Relaxed surfaces of NbZr2Se (P4/nmm)

Miller indices refer to the conventional cell with roughly a = 3.5 Å, c = 13.9 Å. A slab's termination, or an adsorbate's site, needn't be the most stable one. Unless it was free, the lattice is the bulk crystal's, which may come from another functional.

A (001) slab (2 Nb, 2 Se and 4 Zr atoms), relaxed in r2SCAN:
8
Lattice="3.5603 0 0 0 3.5603 0 0 0 25.6778" pbc="T T F"
Se 2.67 2.67 7.485
Zr 0.89 0.89 8.505
Zr 2.67 2.67 10.431
Nb 0.89 0.89 12.153
Nb 2.67 2.67 13.525
Zr 0.89 0.89 15.247
Zr 2.67 2.67 17.172
Se 0.89 0.89 18.193
